Relaxed structures from a DFT study of SiI2 adsorbed on Si-terminated tetragonal WSi2(112)

They can include metastable forms and reference structures, such as a clean host or a free molecule. Learned potentials proposed many of the starting structures, and made any amorphous part.

A slab (I2Si61W24), relaxed in rev-vdW-DF2 with the first 48 atoms held:
87
Lattice="12.8777 0 0 -3.2607 9.6582 0 0 0 25" pbc="T T F"
Si 3.079 3.092 6
Si 9.518 3.092 6
Si -0.154 6.311 6
Si 6.285 6.311 6
Si 3.051 9.531 6
Si 9.49 9.531 6
Si 5.51 2.3 6.67
Si 11.949 2.3 6.67
Si 2.276 5.519 6.67
Si 8.715 5.519 6.67
Si -0.957 8.739 6.67
Si 5.482 8.739 6.67
W 1.479 1.485 7.322
W 7.918 1.485 7.322
W 4.685 4.705 7.322
W 11.124 4.705 7.322
W 1.451 7.924 7.322
W 7.89 7.924 7.322
Si 3.887 0.671 7.973
Si 10.326 0.671 7.973
Si 0.654 3.89 7.973
Si 7.093 3.89 7.973
Si 3.86 7.109 7.973
Si 10.299 7.109 7.973
Si 3.085 3.098 8.643
Si 9.524 3.098 8.643
Si -0.148 6.317 8.643
Si 6.29 6.317 8.643
Si 3.057 9.537 8.643
Si 9.496 9.537 8.643
W 5.493 2.283 9.294
W 11.932 2.283 9.294
W 2.26 5.503 9.294
W 8.699 5.503 9.294
W -0.973 8.722 9.294
W 5.465 8.722 9.294
Si 1.462 1.468 9.946
Si 7.901 1.468 9.946
Si 4.668 4.688 9.946
Si 11.107 4.688 9.946
Si 1.435 7.907 9.946
Si 7.874 7.907 9.946
Si 3.893 0.676 10.616
Si 10.332 0.676 10.616
Si 0.66 3.896 10.616
Si 7.099 3.896 10.616
Si 3.866 7.115 10.616
Si 10.304 7.115 10.616
W 3.079 3.085 11.27
W 9.513 3.085 11.273
W -0.158 6.318 11.278
W 6.281 6.306 11.272
W 3.049 9.529 11.282
W 9.492 9.525 11.276
Si 5.489 2.304 11.888
Si 11.947 2.295 11.878
Si 2.271 5.521 11.882
Si 8.704 5.514 11.873
Si -0.954 8.744 11.917
Si 5.474 8.733 11.883
Si 7.934 1.458 12.707
Si 1.471 1.444 12.776
Si 4.68 4.669 12.755
Si 11.108 4.662 12.756
Si 1.427 7.901 12.77
Si 7.872 7.885 12.756
W 3.933 0.725 13.238
W 10.358 0.704 13.186
W 0.685 3.922 13.173
W 7.137 3.937 13.181
W 3.888 7.14 13.181
W 10.305 7.128 13.163
Si 9.534 3.041 13.892
Si 3.087 3.053 13.88
Si -0.136 6.233 13.882
Si 6.287 6.254 13.89
Si 3.059 9.441 13.915
Si 9.498 9.481 13.891
Si 5.906 2.128 14.357
Si -0.693 2.201 14.384
Si 2.534 5.39 14.395
Si 8.958 5.411 14.373
Si 5.747 8.607 14.386
Si -0.846 8.453 14.5
Si 3.547 0.329 15.738
I 2.143 1.805 17.184
I 2.076 9.031 17.224

A slab (I2Si61W24), relaxed in rev-vdW-DF2 with the first 48 atoms held:
87
Lattice="12.8777 0 0 -3.2607 9.6582 0 0 0 25" pbc="T T F"
Si 3.079 3.092 6
Si 9.518 3.092 6
Si -0.154 6.311 6
Si 6.285 6.311 6
Si 3.051 9.531 6
Si 9.49 9.531 6
Si 5.51 2.3 6.67
Si 11.949 2.3 6.67
Si 2.276 5.519 6.67
Si 8.715 5.519 6.67
Si -0.957 8.739 6.67
Si 5.482 8.739 6.67
W 1.479 1.485 7.322
W 7.918 1.485 7.322
W 4.685 4.705 7.322
W 11.124 4.705 7.322
W 1.451 7.924 7.322
W 7.89 7.924 7.322
Si 3.887 0.671 7.973
Si 10.326 0.671 7.973
Si 0.654 3.89 7.973
Si 7.093 3.89 7.973
Si 3.86 7.109 7.973
Si 10.299 7.109 7.973
Si 3.085 3.098 8.643
Si 9.524 3.098 8.643
Si -0.148 6.317 8.643
Si 6.29 6.317 8.643
Si 3.057 9.537 8.643
Si 9.496 9.537 8.643
W 5.493 2.283 9.294
W 11.932 2.283 9.294
W 2.26 5.503 9.294
W 8.699 5.503 9.294
W -0.973 8.722 9.294
W 5.465 8.722 9.294
Si 1.462 1.468 9.946
Si 7.901 1.468 9.946
Si 4.668 4.688 9.946
Si 11.107 4.688 9.946
Si 1.435 7.907 9.946
Si 7.874 7.907 9.946
Si 3.893 0.676 10.616
Si 10.332 0.676 10.616
Si 0.66 3.896 10.616
Si 7.099 3.896 10.616
Si 3.866 7.115 10.616
Si 10.304 7.115 10.616
W 3.076 3.093 11.274
W 9.508 3.091 11.271
W -0.145 6.305 11.288
W 6.274 6.311 11.276
W 3.052 9.522 11.268
W 9.503 9.541 11.322
Si 5.508 2.298 11.875
Si 11.95 2.29 11.88
Si 2.27 5.508 11.882
Si 8.704 5.514 11.876
Si -0.973 8.743 11.917
Si 5.474 8.731 11.88
Si 1.487 1.485 12.721
Si 4.663 4.675 12.742
Si 11.072 4.688 12.735
Si 1.461 7.897 12.703
Si 7.842 7.893 12.747
Si 7.887 1.459 12.758
W 3.935 0.693 13.158
W 10.353 0.704 13.176
W 0.68 3.92 13.178
W 7.117 3.922 13.191
W 3.882 7.138 13.187
W 10.316 7.128 13.159
Si 3.056 3.031 13.911
Si 9.459 3.104 13.886
Si -0.184 6.235 13.899
Si 6.249 6.315 13.898
Si 3.033 9.517 13.885
Si 9.38 9.46 13.939
Si 5.535 2.347 14.373
Si 11.809 2.54 14.364
Si 2.451 5.438 14.388
Si 8.671 5.7 14.375
Si -0.605 8.539 14.448
Si 5.47 8.864 14.395
Si -2.134 9.534 15.908
I 1.865 1.942 17.149
I 9.339 8.259 17.529

A slab (I2Si61W24), relaxed in rev-vdW-DF2 with the first 48 atoms held:
87
Lattice="12.8777 0 0 -3.2607 9.6582 0 0 0 25" pbc="T T F"
Si 3.079 3.092 6
Si 9.518 3.092 6
Si -0.154 6.311 6
Si 6.285 6.311 6
Si 3.051 9.531 6
Si 9.49 9.531 6
Si 5.51 2.3 6.67
Si 11.949 2.3 6.67
Si 2.276 5.519 6.67
Si 8.715 5.519 6.67
Si -0.957 8.739 6.67
Si 5.482 8.739 6.67
W 1.479 1.485 7.322
W 7.918 1.485 7.322
W 4.685 4.705 7.322
W 11.124 4.705 7.322
W 1.451 7.924 7.322
W 7.89 7.924 7.322
Si 3.887 0.671 7.973
Si 10.326 0.671 7.973
Si 0.654 3.89 7.973
Si 7.093 3.89 7.973
Si 3.86 7.109 7.973
Si 10.299 7.109 7.973
Si 3.085 3.098 8.643
Si 9.524 3.098 8.643
Si -0.148 6.317 8.643
Si 6.29 6.317 8.643
Si 3.057 9.537 8.643
Si 9.496 9.537 8.643
W 5.493 2.283 9.294
W 11.932 2.283 9.294
W 2.26 5.503 9.294
W 8.699 5.503 9.294
W -0.973 8.722 9.294
W 5.465 8.722 9.294
Si 1.462 1.468 9.946
Si 7.901 1.468 9.946
Si 4.668 4.688 9.946
Si 11.107 4.688 9.946
Si 1.435 7.907 9.946
Si 7.874 7.907 9.946
Si 3.893 0.676 10.616
Si 10.332 0.676 10.616
Si 0.66 3.896 10.616
Si 7.099 3.896 10.616
Si 3.866 7.115 10.616
Si 10.304 7.115 10.616
W 3.072 3.093 11.282
W 9.509 3.089 11.272
W -0.151 6.297 11.271
W 6.285 6.305 11.268
W 3.048 9.526 11.274
W 9.489 9.532 11.277
Si 5.503 2.291 11.88
Si 11.924 2.312 11.857
Si 8.707 5.519 11.879
Si -0.956 8.732 11.879
Si 5.481 8.739 11.876
Si 2.263 5.511 11.95
Si 1.483 1.451 12.746
Si 4.699 4.697 12.672
Si 7.897 1.445 12.762
Si 11.099 4.676 12.767
Si 1.452 7.883 12.756
Si 7.869 7.885 12.765
W 3.923 0.703 13.182
W 10.345 0.701 13.178
W 0.662 3.922 13.234
W 7.112 3.921 13.182
W 3.908 7.138 13.176
W 10.328 7.143 13.171
Si 3.078 3.036 13.892
Si 9.516 3.05 13.891
Si -0.167 6.275 13.883
Si 6.292 6.258 13.892
Si 9.509 9.448 13.895
Si 3.052 9.46 13.898
Si -0.69 2.097 14.311
Si 5.751 2.174 14.379
Si 8.934 5.425 14.386
Si -0.706 8.624 14.389
Si 5.678 8.645 14.364
Si 2.768 5.378 14.597
Si 1.05 4.278 15.734
I 1.865 2.322 17.133
I -0.633 5.442 17.208

A slab (I2Si61W24), relaxed in rev-vdW-DF2 with the first 48 atoms held:
87
Lattice="12.8777 0 0 -3.2607 9.6582 0 0 0 25" pbc="T T F"
Si 3.079 3.092 6
Si 9.518 3.092 6
Si -0.154 6.311 6
Si 6.285 6.311 6
Si 3.051 9.531 6
Si 9.49 9.531 6
Si 5.51 2.3 6.67
Si 11.949 2.3 6.67
Si 2.276 5.519 6.67
Si 8.715 5.519 6.67
Si -0.957 8.739 6.67
Si 5.482 8.739 6.67
W 1.479 1.485 7.322
W 7.918 1.485 7.322
W 4.685 4.705 7.322
W 11.124 4.705 7.322
W 1.451 7.924 7.322
W 7.89 7.924 7.322
Si 3.887 0.671 7.973
Si 10.326 0.671 7.973
Si 0.654 3.89 7.973
Si 7.093 3.89 7.973
Si 3.86 7.109 7.973
Si 10.299 7.109 7.973
Si 3.085 3.098 8.643
Si 9.524 3.098 8.643
Si -0.148 6.317 8.643
Si 6.29 6.317 8.643
Si 3.057 9.537 8.643
Si 9.496 9.537 8.643
W 5.493 2.283 9.294
W 11.932 2.283 9.294
W 2.26 5.503 9.294
W 8.699 5.503 9.294
W -0.973 8.722 9.294
W 5.465 8.722 9.294
Si 1.462 1.468 9.946
Si 7.901 1.468 9.946
Si 4.668 4.688 9.946
Si 11.107 4.688 9.946
Si 1.435 7.907 9.946
Si 7.874 7.907 9.946
Si 3.893 0.676 10.616
Si 10.332 0.676 10.616
Si 0.66 3.896 10.616
Si 7.099 3.896 10.616
Si 3.866 7.115 10.616
Si 10.304 7.115 10.616
W 3.073 3.09 11.273
W 9.513 3.096 11.264
W -0.156 6.31 11.281
W 6.281 6.313 11.28
W 3.052 9.523 11.265
W 9.491 9.514 11.312
Si 5.505 2.302 11.872
Si 11.956 2.29 11.881
Si 2.274 5.51 11.883
Si 8.697 5.527 11.87
Si 5.471 8.737 11.883
Si -0.975 8.75 11.881
Si 11.096 4.686 12.724
Si 1.465 7.904 12.702
Si 7.884 1.443 12.752
Si 1.482 1.462 12.798
Si 4.67 4.672 12.755
Si 7.874 7.912 12.751
W 3.931 0.697 13.162
W 10.334 0.72 13.169
W 0.679 3.921 13.184
W 7.115 3.921 13.174
W 3.885 7.14 13.185
W 10.326 7.129 13.229
Si 3.091 3.03 13.891
Si 9.483 3.046 13.852
Si -0.149 6.235 13.884
Si 6.303 6.268 13.898
Si 3.056 9.482 13.89
Si 9.438 9.651 13.927
Si 5.696 2.215 14.36
Si 11.911 2.451 14.405
Si 2.507 5.4 14.389
Si -0.573 8.535 14.419
Si 5.686 8.653 14.399
Si 8.933 5.355 14.466
Si 9.7 7.962 15.593
I 8.87 5.091 17.004
I -0.746 8.618 17.019

A slab (I2Si61W24), relaxed in rev-vdW-DF2 with the first 48 atoms held:
87
Lattice="12.8777 0 0 -3.2607 9.6582 0 0 0 25" pbc="T T F"
Si 3.079 3.092 6
Si 9.518 3.092 6
Si -0.154 6.311 6
Si 6.285 6.311 6
Si 3.051 9.531 6
Si 9.49 9.531 6
Si 5.51 2.3 6.67
Si 11.949 2.3 6.67
Si 2.276 5.519 6.67
Si 8.715 5.519 6.67
Si -0.957 8.739 6.67
Si 5.482 8.739 6.67
W 1.479 1.485 7.322
W 7.918 1.485 7.322
W 4.685 4.705 7.322
W 11.124 4.705 7.322
W 1.451 7.924 7.322
W 7.89 7.924 7.322
Si 3.887 0.671 7.973
Si 10.326 0.671 7.973
Si 0.654 3.89 7.973
Si 7.093 3.89 7.973
Si 3.86 7.109 7.973
Si 10.299 7.109 7.973
Si 3.085 3.098 8.643
Si 9.524 3.098 8.643
Si -0.148 6.317 8.643
Si 6.29 6.317 8.643
Si 3.057 9.537 8.643
Si 9.496 9.537 8.643
W 5.493 2.283 9.294
W 11.932 2.283 9.294
W 2.26 5.503 9.294
W 8.699 5.503 9.294
W -0.973 8.722 9.294
W 5.465 8.722 9.294
Si 1.462 1.468 9.946
Si 7.901 1.468 9.946
Si 4.668 4.688 9.946
Si 11.107 4.688 9.946
Si 1.435 7.907 9.946
Si 7.874 7.907 9.946
Si 3.893 0.676 10.616
Si 10.332 0.676 10.616
Si 0.66 3.896 10.616
Si 7.099 3.896 10.616
Si 3.866 7.115 10.616
Si 10.304 7.115 10.616
W 3.073 3.091 11.273
W 9.513 3.096 11.264
W -0.157 6.31 11.281
W 6.281 6.313 11.28
W 3.052 9.523 11.265
W 9.491 9.514 11.31
Si 5.505 2.301 11.873
Si 11.957 2.289 11.881
Si 2.273 5.51 11.883
Si 8.697 5.528 11.87
Si 5.472 8.737 11.883
Si -0.975 8.75 11.881
Si 11.097 4.687 12.722
Si 1.465 7.904 12.702
Si 7.883 1.443 12.752
Si 1.482 1.462 12.797
Si 4.67 4.672 12.755
Si 7.874 7.912 12.753
W 3.932 0.697 13.162
W 10.334 0.719 13.169
W 0.679 3.921 13.184
W 7.115 3.92 13.174
W 3.885 7.14 13.185
W 10.326 7.129 13.228
Si 3.091 3.031 13.89
Si 9.484 3.045 13.851
Si -0.15 6.235 13.885
Si 6.305 6.27 13.897
Si 3.056 9.483 13.89
Si 9.441 9.651 13.925
Si 5.694 2.216 14.361
Si 11.911 2.45 14.406
Si 2.506 5.402 14.389
Si -0.572 8.534 14.419
Si 5.677 8.658 14.399
Si 8.938 5.351 14.464
Si 9.694 7.958 15.591
I 8.893 5.093 17.004
I -0.749 8.604 17.02
